Relaxed structures from a DFT study of one Cr atom on free-standing graphene with a single C vacancy whose 3 rim atoms are replaced by N

They can include metastable forms and reference structures, such as a clean host or a free molecule. Learned potentials proposed many of the starting structures, and made any amorphous part.

A slab (C68CrN3, net moment 5 μB), relaxed in r2SCAN+rVV10:
72
Lattice="14.7285 0 0 -7.3642 12.7552 0 0 0 14" pbc="T T F"
C 7.364 0.003 6.236
C -2.457 5.67 6.24
C 0 5.673 6.248
C -1.23 6.378 6.22
C 1.23 6.378 6.229
C 11.043 6.375 6.235
C -3.68 7.791 6.224
C -1.226 7.792 6.194
C 1.23 7.793 6.206
C -2.452 8.499 6.201
C 0.001 8.502 6.192
C 2.455 8.5 6.229
C -2.443 9.914 6.21
C 0.003 9.92 6.194
C 2.45 9.918 6.248
C -1.223 10.629 6.201
C 1.226 10.63 6.221
C -1.223 12.046 6.225
C 1.225 12.047 6.24
C 4.918 0 6.267
C 9.81 0.004 6.294
C 4.9 1.416 6.299
C 7.362 1.419 6.261
C 9.823 1.418 6.318
C 6.129 2.127 6.277
C 8.592 2.128 6.283
C 3.676 3.535 6.319
C 6.134 3.543 6.286
C 8.589 3.544 6.285
C 11.047 3.538 6.318
C 4.906 4.247 6.289
C 9.817 4.249 6.283
C -0.002 4.266 6.325
C 2.457 4.254 6.301
C 7.361 4.253 6.281
C 12.265 4.257 6.294
C 2.456 5.67 6.251
C 4.91 5.668 6.274
C 7.362 5.671 6.285
C 9.816 5.669 6.26
C 3.683 6.376 6.251
C 6.138 6.382 6.288
C 8.586 6.383 6.276
C 3.681 7.793 6.251
C 6.141 7.804 6.318
C 8.588 7.803 6.298
C -4.905 8.495 6.266
C 4.908 8.5 6.3
C -4.889 9.906 6.301
C -3.666 10.619 6.264
C 3.668 10.623 6.324
C -3.659 12.035 6.301
C 3.657 2.113 6.357
C 11.061 2.117 6.377
C -1.234 3.562 6.356
C 1.228 3.56 6.361
C 7.363 8.531 6.356
C 4.894 9.911 6.36
C 7.364 9.961 6.45
C -6.088 10.637 6.427
C 3.662 12.042 6.356
C -4.892 12.707 6.427
C 2.42 1.396 6.451
C 12.296 1.404 6.497
C -1.213 2.164 6.514
C 1.202 2.153 6.498
C 6.099 10.637 6.497
N -6.029 11.984 6.54
C 4.883 12.723 6.514
N -0.011 1.547 6.686
N 6.018 11.99 6.686
Cr 14.713 0.008 7.809

A slab (C68CrN3, net moment 2 μB), relaxed in r2SCAN+rVV10:
72
Lattice="14.7285 0 0 -7.3642 12.7552 0 0 0 14" pbc="T T F"
C 7.364 0.003 6.235
C -2.457 5.67 6.242
C -1.229 6.378 6.223
C 1.23 6.378 6.233
C 11.043 6.376 6.236
C -3.68 7.791 6.223
C -1.226 7.792 6.195
C 1.23 7.793 6.21
C -2.452 8.499 6.199
C 0.001 8.502 6.194
C 2.455 8.5 6.233
C -2.443 9.914 6.206
C 0.003 9.92 6.194
C -1.222 10.629 6.199
C 1.226 10.63 6.222
C -1.223 12.046 6.222
C 1.225 12.048 6.241
C 4.918 0 6.263
C 9.81 0.004 6.296
C 4.9 1.416 6.297
C 7.362 1.419 6.261
C 9.823 1.418 6.32
C 6.129 2.127 6.276
C 8.592 2.128 6.285
C 3.676 3.535 6.32
C 6.133 3.543 6.287
C 8.589 3.544 6.287
C 11.047 3.538 6.321
C 4.906 4.248 6.29
C 9.817 4.249 6.285
C -0.002 4.266 6.328
C 2.457 4.254 6.304
C 7.361 4.253 6.283
C 12.265 4.257 6.297
C 0 5.673 6.252
C 2.456 5.67 6.255
C 4.91 5.668 6.277
C 7.362 5.671 6.287
C 9.816 5.669 6.262
C 3.683 6.377 6.255
C 6.138 6.382 6.291
C 8.586 6.383 6.277
C 3.681 7.793 6.255
C 6.141 7.804 6.32
C 8.588 7.803 6.297
C -4.905 8.495 6.263
C 4.908 8.5 6.303
C -4.889 9.906 6.296
C 2.45 9.918 6.251
C -3.666 10.619 6.259
C 3.668 10.623 6.327
C -3.659 12.035 6.296
C 2.42 1.396 6.448
C 3.657 2.113 6.356
C 11.061 2.117 6.379
C -1.234 3.562 6.359
C 1.228 3.56 6.363
C 7.363 8.531 6.356
C 4.895 9.911 6.362
C 7.364 9.961 6.448
C -6.087 10.638 6.422
C 3.662 12.042 6.358
C -4.893 12.707 6.422
C 12.296 1.404 6.499
C -1.213 2.164 6.516
C 1.201 2.153 6.498
C 6.1 10.637 6.497
N -6.029 11.984 6.536
C 4.884 12.723 6.515
N -0.011 1.547 6.686
N 6.019 11.99 6.686
Cr 14.715 0.006 7.806

A slab (C68N3, net moment 1 μB), relaxed in r2SCAN+rVV10:
71
Lattice="14.7285 0 0 -7.3642 12.7552 0 0 0 14" pbc="T T F"
N -6.072 12.008 6.83
C -6.103 10.677 6.945
C -4.935 12.701 6.945
C 2.408 1.393 7.001
C 4.894 1.412 7.025
C 3.642 2.104 7.018
C 6.128 2.122 7.045
C 3.669 3.535 7.033
C 6.133 3.541 7.048
C 1.222 3.562 7.048
C 4.901 4.246 7.04
C 2.452 4.257 7.032
C 2.454 5.672 7.033
C 4.908 5.669 7.038
C 7.364 5.672 7.048
C 1.226 6.382 7.038
C 3.681 6.378 7.033
C 6.137 6.387 7.04
C 8.59 6.387 7.044
C -3.683 7.795 7.042
C -1.229 7.796 7.042
C 1.224 7.796 7.037
C 3.678 7.793 7.033
C 6.137 7.809 7.033
C 8.588 7.809 7.025
C -4.909 8.506 7.029
C -2.455 8.503 7.036
C -0.003 8.504 7.039
C 2.45 8.502 7.038
C 4.903 8.502 7.031
C 7.363 8.548 7.018
C -4.898 9.92 7.005
C -2.448 9.916 7.024
C -0.003 9.921 7.042
C 4.89 9.915 7.048
C 7.361 9.972 7.001
C -3.674 10.624 7.005
C -1.227 10.629 7.036
C -3.676 12.036 7.006
C -1.229 12.046 7.042
C -2.457 12.752 7.029
C 7.362 0 7.056
C 7.364 1.416 7.061
C 9.834 1.41 7.1
C -1.163 2.137 7.144
C 1.168 2.142 7.071
C 8.601 2.121 7.081
C 11.088 2.101 7.123
C 8.595 3.54 7.076
C 11.06 3.532 7.1
C -1.221 3.559 7.09
C 9.827 4.245 7.081
C -2.452 4.254 7.084
C -0.001 4.268 7.066
C 7.364 4.251 7.059
C -2.456 5.671 7.063
C -0.001 5.682 7.052
C 9.819 5.669 7.061
C -3.684 6.378 7.056
C -1.229 6.382 7.052
C 2.442 9.914 7.052
C 1.222 10.628 7.052
C 3.667 10.621 7.066
C 6.093 10.672 7.071
C 1.224 12.046 7.063
C 3.671 12.032 7.09
C 4.931 12.692 7.143
C 2.453 12.751 7.084
C 12.323 1.388 7.16
N 0.008 1.498 7.17
N 6.07 11.998 7.169
